Relaxed surfaces of NaAg3Bi2Ni4V6O24 (P-1)

Miller indices refer to the conventional cell with roughly a = 8.9 Å, b = 8.9 Å, c = 6.8 Å, alpha = 104.6°, beta = 104.6°, gamma = 95.5°. A slab's termination, or an adsorbate's site, needn't be the most stable one. Unless it was free, the lattice is the bulk crystal's, which may come from another functional.

A (1-10) slab (6 Ag, 4 Bi, 2 Na, 8 Ni, 48 O and 12 V atoms), relaxed in r2SCAN+U with the first 32 atoms held:
80
Lattice="6.8396 0 0 -2.1062 11.3594 0 0 0 29.0122" pbc="T T F"
O 3.925 4.265 12.335
O 4.156 7.08 12.312
V 3.615 2.62 12.59
V 4.529 8.714 12.585
O 0.071 4.471 13.046
O 1.327 6.864 13.07
Ni 0.147 2.471 13.376
Ni 1.174 8.864 13.381
O 4.967 1.917 13.455
O -0.886 8.738 13.549
O 3.192 9.428 13.462
O 2.201 2.555 13.567
O 0.37 0.525 13.934
O 0.92 10.805 13.942
V 0.678 5.673 14.066
Bi 4.09 5.666 14.301
Bi 3.018 11.349 14.712
V -0.41 11.342 14.946
O 2.005 5.13 15.078
O -0.652 6.21 15.07
O 0.173 3.101 15.445
O 3.915 7.587 15.55
O 1.154 8.277 15.463
Ni 2.227 3.185 15.636
O 4.247 3.739 15.558
Ni -0.906 8.151 15.632
O -1.059 10.151 15.942
O 2.304 1.185 15.967
V 5.599 3.036 16.422
V 2.579 8.301 16.428
O 5.289 1.391 16.678
O 2.952 9.935 16.7
O 3.176 6.45 7.22
O 5.778 5.439 7.584
Bi 1.061 5.354 8.159
V 4.263 5.853 8.308
O 1.495 2.244 8.922
O -0.253 9.265 8.951
O 3.308 4.552 9.099
O 2.686 9.403 9.114
O 5.396 2.192 9.188
Ag 5.06 0.113 9.302
Ni 3.417 2.623 9.37
Ni 4.658 8.961 9.367
O 4.578 7.044 9.503
O 1.208 6.965 9.55
V 1.153 8.734 9.723
V 0.14 2.632 9.876
O 0.264 4.384 9.969
O 3.311 1.785 11.116
Ag -1.066 5.757 11.226
Na 2.51 5.854 11.174
O 4.825 9.629 11.167
O 1.038 9.14 11.345
O 0.3 1.978 11.407
Ag -0.34 11.318 11.396
O 2.075 3.678 17.605
Ag 0.608 5.698 17.616
O -0.769 7.875 17.667
O 2.283 7.387 17.845
Na 4.597 11.162 17.838
Ag 1.333 11.257 17.786
O 5.903 3.871 17.896
O 2.111 1.273 19.043
V 2.235 3.025 19.137
V -0.884 8.282 19.288
O 2.53 9.973 19.509
O -0.939 10.051 19.46
Ni 5.798 3.034 19.642
Ni 2.45 8.055 19.645
Ag 4.156 5.544 19.711
O 3.818 3.465 19.825
O 5.907 1.104 19.913
O 4.422 7.613 19.898
O 0.88 3.413 20.09
O 0.521 7.751 20.061
V 2.845 11.163 20.704
Bi 1.315 0.302 20.853
O 3.437 0.217 21.429
O 3.933 10.565 21.792

A (3-10) slab (12 Ag, 8 Bi, 4 Na, 16 Ni, 96 O and 24 V atoms), relaxed in r2SCAN+U with the first 78 atoms held:
160
Lattice="6.8396 0 0 2.6426 26.1576 0 0 0 27.4333" pbc="T T F"
O 1.048 1.296 11.308
O 6.621 13.548 11.341
O 8.185 17.809 11.255
O 2.744 9.953 11.536
O 4.773 17.967 11.524
O 2.548 12.939 11.561
O 4.819 21.086 11.631
Ni 4.602 13.108 11.685
O 5.903 25.591 11.828
V 2.17 6.532 11.948
V 5.427 22.637 11.916
Ni 3.843 25.566 12.037
O 5.058 1.487 12.073
O 5.401 9.022 12.082
Ag 3.042 16.201 12.095
Bi 8.839 22.748 12.123
V 8.364 19.254 12.16
O 8.664 25.036 12.247
Ag 3.427 3.234 12.3
Na 6.847 3.234 12.3
O 0.833 7.589 12.353
V 7.973 13.37 12.44
O 1.796 4.98 12.527
Bi 7.498 9.877 12.477
Ag 6.455 16.423 12.505
O 4.097 23.603 12.518
Ni 5.655 7.059 12.563
V 4.07 9.988 12.684
V 7.328 26.093 12.652
O 3.595 7.034 12.772
Ni 4.896 19.517 12.915
O 4.678 11.538 12.969
O 6.95 19.686 13.039
O 4.725 14.658 13.076
O 6.753 22.671 13.064
O 5.807 5.171 13.292
O 8.152 14.816 13.346
O 2.876 19.076 13.26
O 7.664 12.072 13.482
O 1.566 2.551 13.951
O 3.422 9.452 14.142
O 3.719 25.965 14.088
O 8.995 21.705 14.174
O 5.118 18.109 14.369
O 4.922 21.095 14.394
O 7.147 26.123 14.357
O 4.551 3.085 14.464
Ni 6.976 21.264 14.518
V 5.159 4.636 14.749
O 5.635 7.589 14.661
V 4.544 14.688 14.781
Ni 3.574 7.564 14.87
O 7.433 9.644 14.906
O 7.775 17.178 14.915
Ag 5.417 24.358 14.928
V 1.256 1.253 14.993
Bi 1.731 4.746 14.956
O 1.556 7.034 15.081
Na 2.382 11.39 15.133
Ag 5.802 11.39 15.133
O 3.208 15.745 15.186
Bi 3.033 18.033 15.31
V 3.508 21.527 15.273
Ag 8.829 24.579 15.338
O 3.829 5.602 15.351
O 4.171 13.136 15.36
Ni 8.029 15.215 15.396
V 7.06 8.091 15.485
V 6.445 18.144 15.517
O 5.969 15.19 15.606
Ni 4.628 1.516 15.748
O 7.052 19.695 15.802
O 6.682 1.684 15.872
O 6.485 4.67 15.897
O 7.099 22.814 15.909
O 2.608 1.075 16.093
O 8.182 13.327 16.125
O 3.687 22.972 16.179
O 2.874 24.385 7.588
O 4.191 14.66 7.679
O 6.287 12.291 8.325
Ag 6.727 7.658 8.509
O 4.249 5.125 8.612
O 5.618 9.507 8.631
O 0.347 1.668 8.68
O 7.203 5.521 8.662
O 2.593 12.706 8.743
V 3.123 14.281 8.904
Bi 6.184 14.507 9.048
Ni 2.303 5.108 9.057
O 1.652 15.273 9.094
V 2.509 24.427 9.135
O 3.37 17.555 9.197
O 2.995 0.802 9.269
O 6.257 16.921 9.311
O 5.266 19.578 9.26
V 5.974 11.02 9.374
Ni 8.299 17.143 9.443
Na 7.002 21.231 9.446
V 5.679 5.182 9.546
Ag 3.636 21.064 9.48
O 7.89 25.474 9.469
Bi 5.199 1.564 9.634
Ag 4.108 8.145 9.709
O 9.021 22.772 9.678
V 1.646 1.781 9.791
V 4.9 18.011 9.787
O 2.272 3.373 9.949
Ni 5.89 25.089 9.885
O 3.889 24.978 10.052
Ni 2.562 11.45 10.223
O 2.473 6.633 10.259
O 4.619 11.523 10.318
O 4.288 14.483 10.254
O 5.814 3.697 10.377
O 7.426 10.832 10.367
O 6.074 23.151 10.431
O 5.51 6.408 10.703
O 8.609 20.513 11.067
O 3.264 20.268 16.366
O 3.718 8.216 16.73
O 5.797 17.63 17.002
O 4.61 3.1 17.115
O 1.803 3.791 17.067
O 3.414 10.927 17.059
O 4.941 0.14 17.179
Ni 6.667 3.173 17.211
O 6.757 7.99 17.175
O 7.982 15.803 17.381
O 6.957 11.25 17.485
Ni 5.982 15.692 17.548
V 7.582 12.842 17.643
V 6.971 22.771 17.646
Ag 5.121 6.479 17.724
Bi 4.029 13.06 17.799
O 2.851 18.009 17.755
V 3.55 9.442 17.889
O 3.981 15.308 17.965
Na 4.871 19.55 17.987
Ag 8.235 19.717 17.954
Ni 3.573 23.638 17.99
V 3.255 3.603 18.06
O 5.615 23.86 18.122
O 6.233 13.822 18.163
O 6.605 21.204 18.174
O 8.501 23.226 18.236
V 2.523 16.354 18.298
O 3.38 25.508 18.34
Bi 3.045 0.117 18.385
Ni 6.926 9.514 18.377
V 6.106 0.342 18.53
O 6.637 1.917 18.69
O 3.612 5.118 18.801
O 2.026 9.102 18.772
O 4.98 9.497 18.822
O 2.041 12.956 18.754
Ag 2.501 6.964 18.923
O 2.942 2.333 19.109
O 2.157 16.397 19.846
O 7.681 26.122 19.755

A (1-30) slab (12 Ag, 8 Bi, 4 Na, 16 Ni, 96 O and 24 V atoms), relaxed in r2SCAN+U with the first 76 atoms held:
160
Lattice="6.8396 0 0 2.6119 26.2402 0 0 0 27.4091" pbc="T T F"
O 1.541 2.778 11.328
O 7.022 15.064 11.33
O 5.385 6.37 11.534
O 6.016 24.583 11.527
O 5.619 3.421 11.596
O 6.045 21.432 11.641
Ni 3.559 3.227 11.68
O 4.891 16.986 11.83
V 5.974 9.796 11.939
V 5.397 19.904 11.913
O 3.168 14.89 12.05
Ni 6.945 16.964 12.039
Ag 5.133 0.121 12.093
O 2.729 7.311 12.063
Bi 1.968 19.781 12.113
V 2.407 23.278 12.14
O 2.125 17.484 12.246
O 7.326 8.756 12.339
Ag 1.306 13.12 12.292
Na 4.726 13.12 12.292
V 7.044 2.962 12.445
Bi 0.643 6.46 12.472
Ni 2.506 9.276 12.546
O 6.284 11.351 12.535
O 6.723 18.929 12.522
Ag 4.318 26.119 12.492
V 3.477 16.444 12.646
V 4.055 6.337 12.671
O 4.56 9.254 12.754
O 3.407 4.808 12.943
Ni 5.893 23.013 12.905
O 3.832 22.82 12.989
O 3.436 1.657 13.058
O 4.066 19.871 13.051
O 6.863 1.504 13.331
O 2.43 11.176 13.255
O 7.91 23.462 13.257
O 0.578 4.244 13.494
O 6.515 13.804 13.915
O 7.069 16.544 14.078
O 4.663 6.872 14.155
O 8.634 20.826 14.152
O 3.657 16.391 14.351
O 5.872 21.468 14.42
O 5.638 24.418 14.358
O 3.686 13.24 14.466
Ni 3.812 21.275 14.504
O 2.532 8.794 14.655
V 3.037 11.711 14.738
V 3.615 1.603 14.763
O 0.809 6.697 14.874
Ni 4.586 8.772 14.863
Bi 6.449 11.588 14.937
Ag 5.386 18.169 14.918
O 2.982 25.359 14.887
V 6.888 15.086 14.964
Na 2.367 4.928 15.117
Ag 5.787 4.928 15.117
O 6.606 9.291 15.07
O 4.967 0.564 15.163
O 4.364 10.737 15.346
Ag 1.959 17.927 15.316
V 7.297 21.01 15.269
Bi 7.736 24.508 15.296
Ni 0.147 1.084 15.371
O 3.925 3.158 15.359
V 1.118 8.252 15.47
V 4.308 24.385 15.496
O 2.201 1.062 15.579
Ni 3.533 14.821 15.729
O 1.473 14.627 15.813
O 3.66 22.856 15.768
O 1.707 11.678 15.876
O 3.689 19.705 15.883
O 6.91 2.984 16.079
O 5.551 15.27 16.081
O 8.018 18.185 7.621
O 3.965 1.643 7.696
O 1.861 4.055 8.313
Ag 1.423 8.694 8.53
O 2.534 6.838 8.637
O 3.919 11.198 8.583
O 7.807 10.856 8.679
O 7.907 14.688 8.731
O 5.589 3.59 8.76
V 5.034 2.022 8.918
O 6.485 1.007 9.133
Bi 1.956 1.822 9.077
Ni 5.86 11.251 9.053
O 5.249 15.599 9.2
V 8.379 18.083 9.168
O 7.42 24.856 9.213
O 5.362 22.999 9.312
O 4.522 25.68 9.348
V 2.18 5.315 9.367
V 2.506 11.159 9.54
O 2.982 17.007 9.475
Na 7.172 21.546 9.516
Ni 9.311 25.38 9.5
Bi 3.067 14.778 9.602
Ag 3.808 21.394 9.596
Ag 4.071 8.176 9.696
O 8.741 19.71 9.75
V 6.545 14.583 9.772
V 5.843 24.539 9.803
O 5.852 13.018 9.889
Ni 4.976 17.439 9.868
O 6.974 17.549 10.06
Ni 5.597 4.872 10.221
O 5.688 9.716 10.243
O 3.869 1.837 10.268
O 3.542 4.795 10.296
O 0.728 5.497 10.367
O 2.456 12.646 10.401
O 4.836 19.381 10.394
O 2.669 9.921 10.683
O 8.88 22.099 10.997
O 2.642 24.813 11.364
O 7.063 19.475 16.045
O 7.664 22.189 16.412
O 4.423 8.127 16.726
O 4.637 5.402 17.009
O 6.364 12.55 17.042
O 4.868 24.907 17.015
O 3.551 13.253 17.113
O 3.223 16.212 17.141
O 1.405 8.333 17.167
Ni 1.496 13.176 17.188
O 0.118 0.499 17.349
Ni 2.117 0.609 17.541
O 1.242 5.031 17.518
V 0.549 3.466 17.637
V 3.863 19.75 17.606
Ag 3.023 9.871 17.715
O 7.804 24.577 17.659
Bi 4.027 3.27 17.807
Ag 5.898 22.895 17.813
O 4.111 1.04 17.934
V 4.587 6.889 17.869
Ni 7.235 18.91 17.909
Na 2.533 22.742 17.892
V 4.912 12.734 18.042
O 5.185 18.609 18.061
O 4.344 21.29 18.097
O 1.845 2.45 18.208
O 2.287 19.433 18.197
V 8.165 26.204 18.241
Bi 5.137 16.227 18.332
O 7.448 17.042 18.277
Ni 1.233 6.797 18.356
V 2.059 16.026 18.491
O 1.504 14.459 18.649
O 6.027 3.361 18.679
O 6.126 7.192 18.729
O 3.174 6.85 18.826
O 4.559 11.21 18.773
Ag 5.672 9.356 18.874
O 5.232 13.994 19.095
O 3.129 16.405 19.713
O 8.526 26.103 19.789

A (010) slab (6 Ag, 4 Bi, 2 Na, 8 Ni, 48 O and 12 V atoms), relaxed in r2SCAN+U:
80
Lattice="6.8396 0 0 -2.359 8.6655 0 0 0 31.9361" pbc="T T F"
O 2.925 1.915 7.604
O 5.863 1.83 7.737
Ag 0.378 7.281 8.01
Ni 0.973 1.815 8.101
V 4.354 1.549 8.493
O -1.285 8.649 8.768
O -1.021 5.108 8.881
O 1.896 8.625 9.11
O 1.074 3.199 9.502
Bi 3.715 4.787 9.5
O 1.575 5.848 9.619
O 4.268 2.638 9.872
V 0.314 4.683 9.893
V -1.585 8.082 10.349
O 3.916 6.961 10.364
Ni 1.906 7.488 10.755
O -0.172 7.356 11.007
O 0.482 0.754 11.361
O -0.16 4.639 11.513
Na 2.119 2.514 11.619
Ag 5.558 2.521 11.747
O 3.589 4.418 11.68
O 4.39 0.376 12.04
O 1.894 6.376 12.578
Ni -0.158 6.244 12.764
V 3.333 5.558 12.971
O 4.661 6.673 13.082
O 0.364 2.662 13.469
V 3.739 0.406 13.595
Bi 0.289 0.237 13.686
O 3.152 1.972 13.772
O 0.004 8.002 13.818
O 3.199 4.833 14.499
O -0.246 5.205 14.551
O 2.669 8.601 14.693
V -0.031 3.53 14.875
O 5.387 2.786 15.502
Ni 3.315 3.024 15.468
Ag 1.5 6.499 15.82
O 0.514 0.556 15.95
O 1.308 3.351 15.982
Ag 4.796 6.075 16.117
O 3.276 1.123 16.431
Ni 5.348 0.885 16.465
V 1.853 0.379 17.059
O 3.634 3.972 17.24
O -0.29 7.369 17.384
O 3.106 7.742 17.436
O -0.54 4.572 18.116
O 5.51 1.936 18.162
Bi 1.534 3.672 18.248
V 4.923 3.501 18.339
O 1.457 1.247 18.464
O 1.643 5.902 18.85
V 2.97 7.016 18.963
Ni -0.378 6.33 19.17
O 4.41 6.198 19.356
O 4.273 3.532 19.893
Ag 3.105 1.387 20.185
Na -0.291 1.391 20.312
O 2.714 8.155 20.254
O -0.377 7.935 20.42
O 1.341 3.155 20.571
O -0.364 5.219 20.927
Ni 4.398 5.086 21.179
V 1.049 4.493 21.584
O 2.388 5.614 21.569
V -0.85 7.89 22.041
O 4.397 1.27 22.06
O 4.729 6.725 22.315
O 0.751 0.709 22.431
Bi 2.589 7.787 22.434
O 4.408 3.949 22.823
O 0.486 7.464 23.051
O 0.749 3.924 23.165
V 4.311 2.359 23.44
Ni 0.852 2.093 23.832
Ag -0.915 5.291 23.925
O 2.801 2.077 24.195
O 5.74 1.993 24.329
